Relaxed structures: P-4m2 AlInAs2(100) [zincblende (110)] on I-42d CuInSe2(110)

2 cells of AlInAs2(100) on 1 of CuInSe2(110), with [011] along [1-11]; the film is strained by −1.2% and −1.6% in the plane and +1.1% along its normal. The learned potential PET-MAD placed the film on the substrate, for up to three pairs of terminations. DFT then relaxed up to 6 Å on each side of the interface, with the rest of the substrate held and the rest of the film rigid, and the same atoms of each slab alone.

The strained slab of P-4m2 AlInAs2(100) [zincblende (110)] alone (12 Al, 24 As and 12 In atoms), relaxed in r2SCAN+rVV10:
48
Lattice="7.1032 0 0 -2.3901 6.689 0 0 0 38.4" pbc="T T F"
As 5.85 0.951 7.433
As 1.103 4.296 7.433
Al -0.96 3.247 8.211
Al 1.397 6.592 8.21
In 6.971 0.164 9.705
In 2.225 3.508 9.705
As 2.363 0.908 9.899
As 4.72 4.253 9.899
As 5.755 1.024 11.897
As 1.008 4.369 11.897
Al 3.464 0.136 11.966
Al 5.821 3.481 11.966
In 7 0.148 14.03
As 2.388 0.899 14.028
In 2.253 3.493 14.03
As 4.744 4.244 14.028
Al 3.45 0.146 16.119
As 5.723 1.046 16.121
Al 5.806 3.49 16.119
As 0.976 4.39 16.121
In 7 0.148 18.213
As 2.388 0.899 18.211
In 2.253 3.493 18.213
As 4.744 4.244 18.211
Al 3.45 0.146 20.303
As 5.723 1.046 20.305
Al 5.806 3.49 20.303
As 0.976 4.39 20.305
In 7 0.148 22.397
As 2.388 0.899 22.395
In 2.253 3.493 22.397
As 4.744 4.244 22.395
Al 3.45 0.146 24.487
As 5.723 1.046 24.488
Al 5.806 3.49 24.487
As 0.976 4.39 24.488
In 7.014 0.138 26.55
As 2.409 0.882 26.593
In 2.267 3.483 26.55
As 4.765 4.227 26.593
Al 3.451 0.149 28.738
As 5.731 1.045 28.658
Al 5.808 3.494 28.738
As 0.984 4.39 28.658
In 2.617 3.238 30.286
In -2.13 6.583 30.286
As 2.578 0.764 30.951
As 4.935 4.109 30.951

The interface (12 Al, 24 As, 11 Cu, 23 In and 22 Se atoms), relaxed in r2SCAN+rVV10:
92
Lattice="7.1032 0 0 -2.3901 6.689 0 0 0 60.48" pbc="T T F"
Se 2.552 0.927 7.188
Se 4.715 4.078 7.354
Cu 2.667 3.074 8.076
In -1.908 6.515 8.059
Cu 3.309 0.126 9.296
Se 1.193 4.343 9.4
In 5.916 3.265 9.501
Se 5.732 0.689 9.632
Se 2.285 0.762 11.4
In 2.359 3.377 11.524
Cu 4.705 6.684 11.507
Se 4.801 4.273 11.658
Se 5.988 0.937 13.448
In 3.552 0 13.572
Cu -1.195 3.345 13.572
Se 1.099 4.08 13.695
Se 4.65 4.08 15.494
In 0 0 15.618
Cu 2.357 3.345 15.618
Se 2.436 0.937 15.741
Se 1.241 4.282 17.54
Cu 3.552 0 17.663
In -1.195 3.345 17.663
Se 5.845 0.735 17.787
Se 2.294 0.735 19.585
Cu 0 0 19.709
In 2.357 3.345 19.709
Se 4.793 4.282 19.833
Se 5.988 0.937 21.631
In 3.552 0 21.755
Cu -1.195 3.345 21.755
Se 1.099 4.08 21.878
Se 4.634 4.081 23.658
In 0.003 0.001 23.795
Cu 2.342 3.342 23.808
Se 2.436 0.939 23.915
Se 1.235 4.288 25.727
Cu 3.559 0.005 25.829
In -1.178 3.317 25.782
Se 5.849 0.728 25.967
Se 2.308 0.754 27.733
Cu 0.007 0.116 27.949
In 2.243 3.335 27.949
Se 4.696 4.358 27.865
As 5.997 0.779 29.908
In 3.503 0.161 30.005
In 5.795 3.324 30.087
As 1.115 4.248 30.106
Al 6.933 0.139 32.062
As 2.13 1.006 32.059
Al 2.225 3.444 32.141
As 4.487 4.368 32.077
In 3.406 0.126 34.163
As 5.898 0.862 34.179
In 5.759 3.455 34.172
As 1.139 4.218 34.199
Al 6.966 0.111 36.266
As 2.136 1.011 36.267
Al 2.22 3.456 36.266
As 4.493 4.355 36.267
In 3.413 0.114 38.359
As 5.904 0.865 38.357
In 5.769 3.458 38.359
As 1.157 4.209 38.357
Al 6.966 0.111 40.449
Al 2.22 3.456 40.449
As 2.136 1.011 40.451
As 4.493 4.355 40.451
In 3.413 0.114 42.543
As 5.904 0.865 42.541
In 5.769 3.458 42.543
As 1.157 4.209 42.541
Al 6.966 0.111 44.633
As 2.136 1.011 44.634
Al 2.22 3.456 44.633
As 4.493 4.355 44.634
In 3.413 0.114 46.726
As 5.904 0.865 46.725
In 5.769 3.458 46.726
As 1.157 4.209 46.725
Al 6.985 0.103 48.785
Al 2.238 3.448 48.785
As 2.167 0.997 48.85
As 4.523 4.341 48.85
As 5.885 0.881 50.843
As 1.139 4.226 50.843
In 3.389 0.137 51.042
In 5.745 3.481 51.042
Al 2.554 3.225 52.536
Al -2.193 6.57 52.536
As 2.258 0.931 53.305
As 4.615 4.276 53.305

The strained slab of P-4m2 AlInAs2(100) [zincblende (110)] alone (12 Al, 24 As and 12 In atoms), relaxed in r2SCAN+rVV10:
48
Lattice="7.1032 0 0 -2.3901 6.689 0 0 0 38.4" pbc="T T F"
As 6.089 0.72 7.45
As 1.342 4.065 7.45
In -0.977 3.196 8.107
In 1.38 6.541 8.107
Al 6.964 0.108 9.664
As 2.14 1.003 9.736
Al 2.218 3.452 9.664
As 4.497 4.348 9.736
In 3.423 0.105 11.848
As 5.923 0.847 11.807
In 5.78 3.45 11.848
As 1.176 4.191 11.807
Al 6.966 0.114 13.91
As 2.136 1.014 13.912
Al 2.219 3.458 13.91
As 4.492 4.358 13.912
In 3.412 0.116 16.004
As 5.903 0.867 16.002
In 5.769 3.461 16.004
As 1.157 4.212 16.002
Al 6.966 0.114 18.094
As 2.136 1.014 18.096
Al 2.219 3.458 18.094
As 4.492 4.358 18.096
In 3.412 0.116 20.188
As 5.903 0.867 20.186
In 5.769 3.461 20.188
As 1.157 4.212 20.186
Al 6.966 0.114 22.278
As 2.136 1.014 22.279
Al 2.219 3.458 22.278
As 4.492 4.358 22.279
In 3.412 0.116 24.371
As 5.903 0.867 24.369
In 5.769 3.461 24.371
As 1.157 4.212 24.369
Al 6.984 0.106 26.43
Al 2.238 3.451 26.43
As 2.166 1 26.495
As 4.522 4.344 26.495
As 5.885 0.884 28.488
As 1.138 4.228 28.488
In 3.388 0.14 28.687
In 5.745 3.484 28.687
Al 2.553 3.228 30.18
Al -2.193 6.572 30.18
As 2.257 0.934 30.95
As 4.614 4.278 30.95
